Relaxed point defects in Li2ZnSi2Te2Se4 (Fdd2)

Each is one defect in a periodic cell, named by the atoms that it adds and removes. Nearby atoms may have rearranged, and its site needn't be the most stable one. Unless it was free, the lattice is the bulk crystal's, which may come from another functional.

Se in place of one Li atom (Li11Se25Si12Te12Zn6, charge -1), loosely relaxed in r2SCAN:
66
Lattice="0 0 -10.6245 0 12.6138 -5.3123 12.6602 0 -5.3123" pbc="T T T"
Li 10.807 10.583 -18.589
Se 10.703 8.308 -17.401
Se 6.268 12.428 -17.352
Si 12.525 8.23 -16.032
Li 8.597 8.356 -15.983
Li 12.422 4.209 -15.825
Se 0.085 10.429 -14.892
Te 8.472 2.106 -14.767
Se 4.193 6.597 -14.765
Se 8.567 10.615 -14.761
Se 12.507 1.939 -14.689
Se 8.458 6.14 -14.734
Te 12.517 10.43 -14.717
Te 3.996 10.638 -14.732
Se 12.574 6.465 -14.648
Zn 6.319 6.421 -13.575
Si 10.645 1.992 -13.442
Si 1.816 10.293 -13.414
Si 10.38 10.553 -13.383
Li 6.502 10.701 -13.235
Li 6.103 2.092 -13.133
Te 10.637 4.217 -12.204
Te 1.912 8.058 -12.213
Te 10.354 8.319 -12.184
Se 10.535 0.191 -12.084
Te 2.169 4.253 -12.119
Se 6.14 4.434 -12.129
Se 6.458 8.399 -12.076
Se 10.537 12.372 -12.07
Se 1.56 11.769 -11.737
Zn 8.427 0.041 -10.896
Si 4.322 4.41 -10.759
Li 8.234 4.389 -10.694
Si 8.294 8.347 -10.724
Li 4.331 8.438 -10.636
Te 4.516 2.13 -9.656
Se 4.446 10.837 -9.619
Se 8.421 2.128 -9.533
Te 8.375 10.578 -9.504
Se 12.637 6.054 -9.438
Se 4.206 6.188 -9.391
Se 8.354 6.546 -9.369
Si 6.596 2.118 -8.182
Zn 2.072 6.34 -8.157
Zn 10.517 6.288 -8.222
Si 6.211 10.691 -8.172
Li 2.409 10.704 -8.079
Li 10.416 2.004 -7.966
Se 2.874 0.826 -7.598
Se 1.898 4.286 -6.859
Te 6.428 4.304 -6.888
Te 6.166 8.48 -6.901
Se 6.665 0.364 -6.782
Se 2.296 8.441 -6.844
Se 10.357 4.281 -6.75
Zn 4.429 0.41 -5.776
Si 0.104 4.268 -5.505
Li 0.184 8.204 -5.455
Zn 0.011 12.591 -5.537
Si 8.5 4.307 -5.426
Si 4.091 8.446 -5.431
Li 3.909 4.361 -5.343
Te 0.141 2.039 -4.241
Se 4.104 2.165 -4.04
Si 2.218 2.053 -2.773
Se 2.145 0.235 -1.443

Se in place of one Li atom (Li11Se25Si12Te12Zn6, charge -3), loosely relaxed in r2SCAN:
66
Lattice="0 0 -10.6245 0 12.6138 -5.3123 12.6602 0 -5.3123" pbc="T T T"
Li 10.802 10.534 -18.574
Se 6.277 12.325 -17.351
Se 10.647 8.349 -17.292
Si 12.547 8.314 -16.019
Li 12.385 4.256 -15.912
Li 8.609 8.318 -15.861
Se 12.235 1.909 -14.943
Te 12.594 10.636 -14.894
Te 8.341 2.051 -14.82
Se 0.188 10.427 -14.758
Se 8.634 10.615 -14.769
Se 8.473 6.071 -14.706
Se 4.248 6.639 -14.682
Te 4.177 10.565 -14.742
Si 10.533 2.017 -13.476
Zn 6.376 6.359 -13.532
Si 2.011 10.477 -13.386
Si 10.496 10.531 -13.434
Li 6.62 10.7 -13.262
Li 5.946 1.944 -13.226
Te 2.106 4.191 -12.29
Te 10.522 8.269 -12.253
Se 10.476 0.165 -12.166
Se 6.144 4.28 -12.22
Te 1.98 8.252 -12.176
Se 6.593 8.416 -12.172
Se 2.024 12.363 -12.203
Te 10.757 4.122 -12.12
Se 10.45 12.183 -11.92
Zn 8.432 0.05 -10.876
Si 4.27 4.276 -10.907
Zn 12.643 12.452 -10.852
Si 8.415 8.347 -10.806
Li 4.453 8.391 -10.807
Li 8.311 4.309 -10.723
Te 4.344 2.072 -9.66
Se 4.379 6.158 -9.665
Se 4.447 10.6 -9.518
Te 8.402 10.582 -9.547
Se 8.318 2.053 -9.387
Se 12.436 6.056 -9.38
Se 0.09 6.487 -9.392
Se 8.317 6.574 -9.442
Te 12.532 1.473 -9.272
Zn 2.323 6.534 -8.451
Si 6.377 2.089 -8.185
Zn 10.473 6.424 -8.226
Si 6.281 10.567 -8.148
Li 2.366 10.74 -8.009
Li 10.302 1.921 -7.672
Se 1.716 2.912 -7.297
Te 6.322 4.284 -6.866
Te 6.271 8.345 -6.894
Se 6.251 0.297 -6.809
Se 10.261 4.329 -6.77
Se 2.368 8.5 -6.824
Se 2.33 5.064 -6.566
Zn 4.084 0.056 -5.653
Si 4.187 8.416 -5.453
Si 0.379 3.83 -5.42
Si 8.441 4.264 -5.439
Li 0.296 8.106 -5.256
Li 4.11 4.262 -5.073
Se 3.869 1.92 -4.057
Si 1.991 1.815 -2.713
Se 2.208 0.143 -1.204

Se in place of one Li atom (Li11Se25Si12Te12Zn6, charge +2, atomic moments summing to 0.6 μB), relaxed in r2SCAN:
66
Lattice="0 0 -10.6245 0 12.6138 -5.3123 12.6602 0 -5.3123" pbc="T T T"
Li 10.784 10.648 -18.599
Se 10.757 8.37 -17.424
Se 6.341 12.4 -17.376
Si 12.605 8.392 -16.107
Zn 8.442 12.57 -16.14
Li 12.432 4.426 -15.955
Li 8.709 8.278 -15.89
Te 8.513 1.975 -14.899
Te 4.21 10.542 -14.881
Se 0.221 10.546 -14.773
Te 12.621 10.597 -14.826
Se 12.364 2.038 -14.734
Se 8.466 6.016 -14.684
Se 4.203 6.529 -14.742
Se 12.625 6.606 -14.729
Se 8.665 10.572 -14.722
Zn 6.319 6.299 -13.537
Si 2.105 10.467 -13.498
Si 10.52 10.562 -13.403
Li 6.049 1.969 -13.33
Si 10.47 2.065 -13.304
Li 6.606 10.607 -13.222
Te 2.144 4.293 -12.206
Te 10.537 4.329 -12.168
Te 2.077 8.302 -12.184
Te 10.512 8.339 -12.17
Se 6.105 4.233 -12.121
Se 6.554 8.307 -12.097
Se 10.585 0.259 -11.997
Se 2.089 12.197 -12.022
Se 10.573 12.376 -12.041
Zn 4.257 12.611 -10.858
Si 4.256 4.261 -10.81
Si 8.399 8.336 -10.759
Si 12.601 4.277 -10.684
Li 8.123 4.332 -10.57
Li 4.534 8.28 -10.569
Te 4.334 1.971 -9.589
Te 8.377 10.58 -9.55
Se 8.226 2.025 -9.465
Se 4.296 5.996 -9.367
Se 8.44 6.548 -9.393
Se 4.435 10.591 -9.441
Zn 2.144 6.495 -8.406
Zn 10.544 6.324 -8.18
Si 6.433 2.053 -8.079
Si 6.286 10.588 -8.103
Li 10.265 1.976 -7.942
Li 2.395 10.638 -7.937
Se 1.46 2.079 -7.727
Te 6.412 4.301 -6.899
Te 6.302 8.343 -6.901
Se 10.358 4.262 -6.781
Se 1.784 4.451 -6.803
Se 2.329 8.336 -6.797
Se 6.368 0.255 -6.732
Zn 0.1 12.435 -5.697
Si 4.202 8.313 -5.489
Li 4.013 4.317 -5.354
Si 8.509 4.252 -5.449
Li 0.253 8.255 -5.31
Te 0.036 2.005 -4.226
Se 3.971 2.053 -4.194
Se 0.037 6.053 -4.023
Si 2.157 2.066 -2.817
Se 2.221 0.291 -1.416

Se in place of one Li atom (Li11Se25Si12Te12Zn6, charge -2, atomic moments summing to 0.6 μB), loosely relaxed in r2SCAN:
66
Lattice="0 0 -10.6245 0 12.6138 -5.3123 12.6602 0 -5.3123" pbc="T T T"
Li 10.823 10.56 -18.564
Se 10.721 8.304 -17.369
Se 6.282 12.341 -17.352
Si 12.595 8.303 -16.075
Li 12.404 4.245 -15.877
Li 8.653 8.291 -15.93
Se 12.261 1.88 -14.913
Te 8.335 2.016 -14.865
Te 12.593 10.581 -14.91
Se 0.201 10.422 -14.776
Te 4.185 10.598 -14.77
Se 8.639 10.565 -14.788
Se 8.47 6.074 -14.715
Se 4.267 6.658 -14.673
Si 10.506 1.974 -13.515
Zn 6.388 6.361 -13.511
Si 10.496 10.503 -13.454
Si 2.029 10.494 -13.411
Li 6.621 10.682 -13.264
Li 5.968 1.952 -13.236
Te 10.62 4.137 -12.216
Te 2.136 4.228 -12.227
Se 6.135 4.279 -12.19
Te 2.019 8.251 -12.216
Te 10.528 8.268 -12.223
Se 2.012 12.349 -12.179
Se 10.5 0.188 -12.124
Se 6.601 8.402 -12.135
Se 10.478 12.208 -12.001
Zn 8.43 0.018 -10.873
Zn 12.637 12.449 -10.876
Si 4.286 4.295 -10.843
Si 8.428 8.337 -10.779
Li 4.465 8.382 -10.776
Li 8.242 4.298 -10.69
Te 4.275 2.11 -9.569
Se 4.378 6.172 -9.593
Se 4.451 10.605 -9.516
Te 8.415 10.573 -9.531
Se 8.273 2.036 -9.405
Se 12.503 5.906 -9.403
Se 0.085 6.524 -9.385
Se 8.363 6.546 -9.423
Te 12.529 1.729 -9.283
Zn 2.308 6.534 -8.395
Si 6.356 2.074 -8.166
Zn 10.504 6.296 -8.226
Si 6.281 10.582 -8.145
Li 2.37 10.726 -8.032
Li 10.237 1.932 -7.708
Se 1.585 2.926 -7.194
Te 6.35 4.283 -6.871
Te 6.279 8.357 -6.905
Se 6.251 0.283 -6.795
Se 2.368 8.503 -6.802
Se 10.294 4.285 -6.738
Se 2.302 5.065 -6.483
Zn 4.085 0.043 -5.646
Si 0.163 3.901 -5.52
Si 4.205 8.43 -5.45
Si 8.448 4.26 -5.434
Li 0.314 8.066 -5.253
Li 4.173 4.288 -5.069
Se 3.894 1.952 -4.079
Si 2.031 1.919 -2.735
Se 2.162 0.177 -1.303

Se in place of one Zn atom (Li12Se25Si12Te12Zn5, charge +1, atomic moments summing to 0.6 μB), relaxed in r2SCAN:
66
Lattice="0 0 -10.6245 0 12.6138 -5.3123 12.6602 0 -5.3123" pbc="T T T"
Li 10.729 10.67 -18.401
Se 10.777 8.316 -17.401
Se 6.271 12.385 -17.368
Si 12.615 8.318 -16.062
Li 12.369 4.338 -15.914
Li 8.687 8.241 -15.936
Te 8.475 2.022 -14.856
Te 12.581 10.588 -14.886
Te 4.139 10.6 -14.845
Se 8.596 10.56 -14.796
Se 12.405 2.109 -14.653
Se 8.452 6.039 -14.7
Se 4.196 6.585 -14.714
Se 12.624 6.55 -14.68
Se 0.176 10.363 -14.522
Zn 6.322 6.308 -13.527
Si 10.455 10.492 -13.512
Si 10.539 2.101 -13.377
Li 6.081 2.012 -13.27
Si 2.118 10.512 -13.316
Li 6.548 10.625 -13.256
Te 2.149 4.321 -12.185
Te 10.561 4.338 -12.16
Te 10.509 8.358 -12.163
Se 10.462 12.372 -12.164
Se 6.097 4.283 -12.098
Te 2.108 8.284 -12.104
Se 6.56 8.34 -12.099
Se 10.534 0.325 -11.988
Se 2.106 12.335 -12.004
Zn 8.385 0.022 -10.875
Si 4.258 4.267 -10.759
Si 8.391 8.353 -10.749
Li 8.117 4.328 -10.568
Li 4.555 8.276 -10.54
Te 4.25 2.043 -9.519
Se 4.47 10.6 -9.475
Te 8.413 10.581 -9.505
Se 8.206 2.03 -9.438
Se 4.238 6.044 -9.376
Se 8.432 6.557 -9.399
Zn 2.105 6.32 -8.219
Zn 10.555 6.307 -8.213
Si 6.364 2.055 -8.102
Si 6.286 10.591 -8.106
Li 10.331 2.102 -8.049
Li 2.371 10.602 -8.042
Li 1.839 1.955 -7.892
Te 6.381 4.298 -6.899
Te 6.278 8.355 -6.884
Se 1.863 4.288 -6.814
Se 10.326 4.288 -6.789
Se 2.328 8.361 -6.809
Se 6.371 0.26 -6.745
Se 0.061 12.203 -5.876
Zn 4.254 0.027 -5.558
Si 0.034 4.281 -5.462
Si 8.472 4.259 -5.457
Si 4.172 8.365 -5.463
Li 3.961 4.4 -5.362
Li 0.311 8.214 -5.296
Te 0.087 2.019 -4.278
Se 4.059 2.109 -4.206
Se 0.035 6.034 -4.051
Si 2.208 2.171 -2.897
Se 2.33 0.317 -1.58

Se in place of one Si atom (Li12Se25Si11Te12Zn6, charge +2), loosely relaxed in r2SCAN:
66
Lattice="0 0 -10.6245 0 12.6138 -5.3123 12.6602 0 -5.3123" pbc="T T T"
Li 10.841 10.675 -18.603
Se 10.825 8.392 -17.406
Se 6.315 12.332 -17.399
Zn 8.415 12.518 -16.204
Si 8.56 4.259 -16.001
Li 12.391 4.353 -15.977
Li 8.782 8.315 -15.892
Te 4.231 10.54 -14.862
Te 8.478 2.035 -14.792
Se 4.308 6.506 -14.806
Se 0.298 10.581 -14.766
Se 12.392 2.104 -14.681
Se 8.489 6.074 -14.688
Se 12.657 6.557 -14.734
Se 8.685 10.586 -14.709
Zn 6.359 6.279 -13.494
Si 2.142 10.568 -13.411
Si 10.562 10.59 -13.405
Li 6.07 1.958 -13.271
Si 10.55 2.076 -13.343
Li 6.603 10.578 -13.233
Te 2.056 4.519 -12.449
Te 2.135 8.356 -12.158
Te 10.531 8.359 -12.195
Se 6.039 4.214 -12.138
Te 10.503 4.281 -12.098
Se 6.515 8.297 -12.08
Se 2.195 12.392 -12.093
Se 10.597 12.406 -12.053
Se 10.564 0.277 -11.982
Si 4.078 4.17 -10.977
Zn 4.28 12.528 -10.854
Si 12.658 4.266 -10.765
Si 0.013 8.373 -10.753
Si 8.403 8.365 -10.808
Li 8.03 4.412 -10.547
Li 4.534 8.129 -10.446
Te 3.809 1.704 -10.125
Te 8.342 10.647 -9.646
Se 8.197 2.014 -9.48
Te 0.033 10.602 -9.477
Se 4.224 5.725 -9.351
Se 12.647 6.061 -9.415
Se 8.438 6.631 -9.378
Se 4.413 10.532 -9.414
Zn 2.098 6.259 -8.237
Zn 10.555 6.363 -8.185
Se 6.253 2.034 -8.109
Si 6.301 10.541 -8.139
Li 1.812 1.986 -7.965
Li 10.306 2.001 -7.945
Li 2.487 10.664 -7.76
Te 6.361 8.32 -6.897
Se 1.839 4.259 -6.79
Se 10.315 4.288 -6.816
Se 2.402 8.301 -6.836
Te 6.405 4.366 -6.726
Se 6.533 0.222 -6.566
Si 4.243 8.319 -5.5
Zn 12.576 0.052 -5.357
Li 3.882 4.283 -5.297
Li 0.331 8.279 -5.33
Te 0.035 1.997 -4.265
Se 4.02 2.015 -4.159
Si 2.149 2.253 -2.913
Se 2.161 0.604 -1.246

Se in place of one Si atom (Li12Se25Si11Te12Zn6, charge +1, atomic moments summing to 0.6 μB), relaxed in r2SCAN:
66
Lattice="0 0 -10.6245 0 12.6138 -5.3123 12.6602 0 -5.3123" pbc="T T T"
Li 10.835 10.649 -18.627
Se 10.812 8.384 -17.41
Se 6.326 12.311 -17.39
Zn 8.454 12.539 -16.238
Si 12.649 8.371 -16.055
Si 8.504 4.336 -16.009
Li 12.382 4.348 -15.979
Li 8.769 8.303 -15.89
Te 4.215 10.559 -14.861
Te 8.459 2.07 -14.842
Se 0.27 10.592 -14.785
Se 12.415 2.094 -14.729
Se 4.238 6.539 -14.713
Se 12.645 6.552 -14.724
Se 8.692 10.588 -14.742
Se 8.523 6.108 -14.622
Zn 6.358 6.307 -13.506
Si 10.559 2.071 -13.409
Si 2.108 10.569 -13.428
Si 10.549 10.594 -13.414
Li 6.06 1.953 -13.267
Li 6.6 10.562 -13.28
Te 2.099 4.392 -12.337
Te 2.095 8.362 -12.164
Te 10.528 8.373 -12.179
Se 10.58 0.258 -12.068
Se 6.07 4.241 -12.139
Te 10.538 4.261 -12.116
Se 6.53 8.321 -12.076
Se 2.15 12.375 -12.086
Se 10.558 12.396 -12.051
Si 4.167 4.186 -10.882
Si 8.405 8.372 -10.787
Zn 4.241 12.521 -10.847
Li 8.057 4.383 -10.554
Li 4.511 8.18 -10.507
Te 4.032 1.787 -9.946
Te 8.364 10.631 -9.599
Se 8.242 2.004 -9.54
Te 0.019 10.602 -9.487
Se 4.228 5.862 -9.373
Se 8.445 6.613 -9.389
Se 4.405 10.521 -9.398
Zn 2.096 6.261 -8.228
Zn 10.566 6.348 -8.193
Se 6.281 2.017 -8.126
Si 6.297 10.523 -8.13
Li 1.853 1.984 -7.991
Li 10.27 2.014 -7.935
Li 2.442 10.665 -7.774
Te 6.329 8.307 -6.864
Se 1.866 4.254 -6.784
Se 10.295 4.311 -6.801
Se 2.38 8.297 -6.813
Te 6.392 4.541 -6.741
Se 6.443 0.131 -6.617
Zn 12.619 0.056 -5.468
Si 4.209 8.315 -5.459
Si 0.022 4.25 -5.446
Li 3.932 4.306 -5.275
Li 0.316 8.283 -5.306
Te 0.015 2 -4.244
Se 4.002 2.001 -4.154
Se 0.012 6.051 -4.094
Si 2.134 2.14 -2.867
Se 2.134 0.44 -1.329

Te in place of one Li atom (Li11Se24Si12Te13Zn6, charge +1), loosely relaxed in r2SCAN:
66
Lattice="0 0 -10.6245 0 12.6138 -5.3123 12.6602 0 -5.3123" pbc="T T T"
Li 10.783 10.632 -18.582
Se 10.753 8.36 -17.411
Se 6.334 12.35 -17.36
Si 12.606 8.364 -16.094
Li 12.431 4.435 -16.006
Li 8.692 8.289 -15.913
Te 8.348 2.029 -14.851
Se 12.152 2.038 -14.934
Te 4.207 10.566 -14.871
Se 4.214 6.552 -14.755
Se 8.65 10.572 -14.756
Te 12.606 10.582 -14.839
Se 8.479 6.063 -14.698
Se 12.637 6.574 -14.721
Se 0.225 10.55 -14.743
Zn 6.343 6.35 -13.547
Si 2.114 10.431 -13.47
Si 10.394 2.055 -13.383
Si 10.495 10.531 -13.434
Li 5.982 1.997 -13.181
Li 6.609 10.63 -13.248
Te 2.209 4.266 -12.16
Te 10.57 4.3 -12.189
Te 2.066 8.25 -12.186
Te 10.493 8.322 -12.187
Se 10.564 0.263 -12.057
Se 6.154 4.327 -12.144
Se 6.551 8.353 -12.103
Se 10.556 12.321 -12.051
Se 2.126 12.087 -11.915
Zn 8.443 0 -10.839
Si 4.346 4.24 -10.77
Si 8.392 8.338 -10.76
Si 12.607 4.28 -10.651
Li 8.177 4.31 -10.606
Li 4.519 8.286 -10.585
Te 4.464 1.996 -9.623
Se 4.479 10.599 -9.457
Te 8.416 10.581 -9.549
Se 8.381 2.037 -9.436
Se 4.295 6.032 -9.38
Se 8.41 6.541 -9.407
Se 12.646 6.079 -9.323
Zn 2.155 6.473 -8.369
Si 6.493 2.06 -8.169
Zn 10.5 6.323 -8.171
Si 6.324 10.568 -8.113
Li 2.407 10.651 -7.986
Li 10.32 1.982 -7.854
Te 1.309 1.988 -7.735
Te 6.403 4.286 -6.928
Te 6.299 8.333 -6.9
Se 6.404 0.269 -6.788
Se 10.314 4.28 -6.757
Se 2.33 8.369 -6.807
Se 1.812 4.473 -6.725
Zn 0.073 12.423 -5.702
Zn 4.333 0.017 -5.556
Si 4.198 8.341 -5.491
Si 8.456 4.278 -5.437
Li 4.046 4.306 -5.334
Li 0.247 8.263 -5.317
Se 3.985 2.041 -4.162
Te 0.017 2.034 -4.12
Si 2.169 2.056 -2.78
Se 2.205 0.255 -1.412

Te in place of one Li atom (Li11Se24Si12Te13Zn6, charge +3), loosely relaxed in r2SCAN:
66
Lattice="0 0 -10.6245 0 12.6138 -5.3123 12.6602 0 -5.3123" pbc="T T T"
Li 10.757 10.662 -18.59
Se 10.686 8.404 -17.388
Se 6.301 12.366 -17.409
Si 12.56 8.412 -16.114
Zn 8.366 12.566 -16.137
Li 12.401 4.388 -15.895
Li 8.7 8.274 -15.78
Te 8.649 1.938 -14.891
Te 4.212 10.58 -14.905
Se 0.194 10.557 -14.787
Te 12.616 10.606 -14.804
Se 4.163 6.605 -14.678
Se 12.623 6.618 -14.748
Se 8.64 10.604 -14.691
Se 8.436 5.966 -14.643
Se 12.534 1.995 -14.542
Si 2.095 10.362 -13.57
Li 6.048 1.901 -13.452
Zn 6.281 6.253 -13.518
Si 10.508 10.59 -13.393
Si 10.542 2.082 -13.224
Li 6.582 10.58 -13.207
Te 2.056 4.298 -12.265
Te 10.519 4.377 -12.164
Te 2.017 8.238 -12.212
Te 10.499 8.358 -12.179
Se 5.979 4.137 -12.125
Se 6.555 8.275 -12.118
Se 10.596 12.419 -12.045
Se 10.545 0.263 -11.933
Se 2.156 11.979 -11.948
Si 4.134 4.287 -10.816
Si 8.386 8.326 -10.765
Zn 4.336 12.463 -10.786
Si 12.591 4.443 -10.707
Li 4.502 8.257 -10.659
Li 8.015 4.358 -10.589
Te 8.373 10.572 -9.565
Te 4.145 1.988 -9.462
Se 8.025 2.037 -9.487
Se 4.28 6.021 -9.397
Se 8.395 6.542 -9.396
Se 4.431 10.489 -9.393
Se 12.637 6.127 -9.266
Zn 2.145 6.628 -8.445
Zn 10.468 6.364 -8.144
Si 6.309 10.526 -8.091
Si 6.34 2.044 -7.978
Li 10.05 1.966 -7.941
Li 2.381 10.66 -7.925
Te 1.814 2.012 -7.34
Te 6.337 8.299 -6.86
Te 6.383 4.285 -6.81
Se 10.355 4.264 -6.791
Se 2.335 8.402 -6.78
Se 6.403 0.23 -6.664
Se 1.818 4.709 -6.725
Zn 0.113 12.482 -5.672
Si 4.22 8.341 -5.49
Si 8.53 4.222 -5.425
Li 3.994 4.426 -5.258
Li 0.232 8.276 -5.332
Te 0.037 2.062 -4.41
Se 3.909 2.035 -4.324
Si 2.132 2.073 -2.889
Se 2.214 0.333 -1.465

Te in place of one Li atom (Li11Se24Si12Te13Zn6, charge -1), loosely relaxed in r2SCAN:
66
Lattice="0 0 -10.6245 0 12.6138 -5.3123 12.6602 0 -5.3123" pbc="T T T"
Li 10.825 10.595 -18.593
Se 10.703 8.331 -17.397
Se 6.303 12.421 -17.353
Si 12.529 8.24 -16.032
Li 8.593 8.365 -15.995
Li 12.406 4.249 -15.857
Se 0.103 10.434 -14.888
Se 12.427 1.975 -14.752
Te 8.438 2.125 -14.755
Se 4.203 6.573 -14.779
Te 4 10.629 -14.752
Se 8.558 10.608 -14.752
Se 8.458 6.151 -14.745
Te 12.496 10.418 -14.668
Se 12.557 6.472 -14.648
Zn 6.323 6.442 -13.587
Si 10.612 2.008 -13.442
Si 1.833 10.255 -13.408
Si 10.359 10.533 -13.358
Li 6.487 10.697 -13.248
Li 6.102 2.102 -13.103
Te 10.632 4.233 -12.2
Te 1.911 8.006 -12.219
Te 10.337 8.302 -12.17
Se 10.561 0.203 -12.088
Te 2.172 4.258 -12.126
Se 6.15 4.462 -12.138
Se 6.442 8.406 -12.071
Se 10.53 12.355 -12.047
Se 1.529 11.636 -11.675
Zn 8.461 0.029 -10.886
Si 4.328 4.448 -10.778
Li 8.238 4.387 -10.684
Si 8.278 8.335 -10.719
Li 4.318 8.438 -10.634
Te 4.631 2.125 -9.761
Se 4.457 10.831 -9.605
Se 8.466 2.123 -9.526
Te 8.379 10.565 -9.504
Se 12.618 6.066 -9.425
Se 4.2 6.191 -9.377
Se 8.337 6.541 -9.355
Si 6.646 2.119 -8.173
Zn 10.503 6.309 -8.211
Zn 2.051 6.366 -8.165
Si 6.227 10.678 -8.163
Li 2.414 10.707 -8.07
Li 10.437 1.99 -7.932
Te 2.809 0.893 -7.708
Te 6.413 4.302 -6.889
Te 6.176 8.458 -6.913
Se 6.696 0.356 -6.788
Se 1.883 4.333 -6.84
Se 10.339 4.289 -6.758
Se 2.3 8.445 -6.847
Zn 4.464 0.38 -5.753
Si 0.09 4.28 -5.487
Li 0.185 8.211 -5.459
Zn 0.013 12.581 -5.538
Si 8.488 4.315 -5.429
Si 4.101 8.429 -5.436
Li 3.907 4.339 -5.34
Te 0.14 2.036 -4.236
Se 4.119 2.154 -4.029
Si 2.226 2.055 -2.774
Se 2.148 0.242 -1.438

Te in place of one Li atom (Li11Se24Si12Te13Zn6, charge -3), relaxed in r2SCAN:
66
Lattice="0 0 -10.6245 0 12.6138 -5.3123 12.6602 0 -5.3123" pbc="T T T"
Li 10.844 10.53 -18.606
Se 10.672 8.345 -17.329
Se 6.379 12.265 -17.337
Si 12.571 8.32 -16.064
Li 12.379 4.303 -15.875
Li 8.631 8.34 -15.868
Se 12.103 1.883 -15.131
Te 8.28 2.062 -14.827
Se 0.199 10.315 -14.821
Te 12.574 10.576 -14.845
Se 8.465 6.095 -14.722
Se 4.218 6.634 -14.696
Te 4.174 10.538 -14.739
Se 8.6 10.603 -14.723
Zn 6.365 6.433 -13.565
Si 10.518 1.984 -13.531
Si 2.001 10.365 -13.429
Si 10.467 10.419 -13.418
Li 6.584 10.764 -13.159
Li 5.942 1.923 -13.09
Se 6.192 4.364 -12.277
Se 10.539 0.162 -12.187
Te 10.817 4.098 -12.202
Te 2.114 4.196 -12.2
Te 2.007 8.151 -12.182
Te 10.47 8.163 -12.249
Se 6.571 8.435 -12.147
Se 1.833 12.082 -12.042
Se 10.474 12.035 -11.879
Si 4.338 4.323 -10.953
Zn 8.512 0.036 -10.852
Li 8.385 4.252 -10.764
Si 8.393 8.31 -10.784
Li 4.465 8.471 -10.709
Te 4.585 2.031 -9.917
Se 4.43 6.162 -9.655
Se 8.307 6.499 -9.457
Te 8.438 10.505 -9.488
Se 4.552 10.686 -9.528
Se 12.444 6.07 -9.366
Se 0.095 6.541 -9.38
Se 8.5 2.03 -9.319
Te 12.483 1.572 -9.068
Zn 2.362 6.541 -8.474
Si 6.484 2.141 -8.268
Zn 10.426 6.37 -8.22
Si 6.276 10.495 -8.142
Li 2.497 10.758 -8.075
Te 1.926 2.588 -7.419
Li 10.38 1.868 -7.316
Se 6.019 0.434 -6.859
Te 6.319 4.319 -6.913
Te 6.316 8.292 -6.852
Se 2.398 8.503 -6.87
Se 10.257 4.354 -6.737
Se 2.276 5.007 -6.64
Zn 3.709 1.033 -6.278
Zn 0.047 12.357 -5.57
Si 4.203 8.397 -5.481
Si 8.408 4.286 -5.442
Li 0.288 8.055 -5.406
Si 0.329 3.987 -5.239
Li 4.07 4.265 -5.071
Se 3.897 1.938 -3.967
Si 2.007 1.846 -2.66
Se 2.254 0.124 -1.2

Te in place of one Li atom (Li11Se24Si12Te13Zn6, charge +2, atomic moments summing to 0.6 μB), loosely relaxed in r2SCAN:
66
Lattice="0 0 -10.6245 0 12.6138 -5.3123 12.6602 0 -5.3123" pbc="T T T"
Li 10.781 10.644 -18.585
Se 10.744 8.372 -17.416
Se 6.355 12.367 -17.371
Zn 8.458 12.59 -16.152
Si 12.598 8.382 -16.107
Li 12.417 4.442 -15.989
Li 8.702 8.273 -15.884
Te 8.452 1.991 -14.888
Te 4.217 10.562 -14.888
Se 12.284 2.03 -14.85
Se 0.22 10.548 -14.758
Te 12.618 10.591 -14.832
Se 8.469 6.021 -14.678
Se 4.2 6.56 -14.726
Se 12.627 6.597 -14.727
Se 8.66 10.575 -14.75
Zn 6.324 6.311 -13.536
Si 2.118 10.405 -13.512
Si 10.446 2.072 -13.353
Si 10.508 10.547 -13.427
Li 6.03 1.964 -13.283
Li 6.611 10.607 -13.248
Te 2.157 4.278 -12.207
Te 10.576 4.33 -12.193
Te 2.065 8.251 -12.191
Te 10.495 8.336 -12.181
Se 6.095 4.253 -12.124
Se 6.554 8.323 -12.108
Se 10.557 12.35 -12.055
Se 10.597 0.281 -12.026
Se 2.15 12.06 -11.942
Si 4.26 4.274 -10.792
Si 8.391 8.34 -10.758
Zn 4.334 12.59 -10.823
Si 12.615 4.321 -10.664
Li 8.144 4.336 -10.606
Li 4.531 8.283 -10.589
Te 4.346 1.983 -9.598
Te 8.404 10.589 -9.552
Se 8.236 2.04 -9.471
Se 4.291 6.025 -9.371
Se 8.411 6.544 -9.402
Se 4.46 10.575 -9.425
Se 12.658 6.091 -9.31
Zn 2.143 6.523 -8.391
Zn 10.501 6.334 -8.174
Si 6.433 2.059 -8.094
Si 6.319 10.562 -8.101
Li 2.397 10.646 -7.958
Li 10.246 1.969 -7.924
Te 1.496 1.989 -7.67
Te 6.397 4.295 -6.898
Te 6.309 8.323 -6.891
Se 6.395 0.252 -6.755
Se 10.329 4.265 -6.784
Se 2.332 8.372 -6.795
Se 1.835 4.546 -6.719
Zn 0.076 12.42 -5.714
Si 4.208 8.33 -5.49
Si 8.485 4.26 -5.446
Li 4.045 4.336 -5.297
Li 0.241 8.267 -5.321
Te 0.028 2.032 -4.213
Se 3.976 2.043 -4.194
Si 2.161 2.054 -2.814
Se 2.205 0.277 -1.421
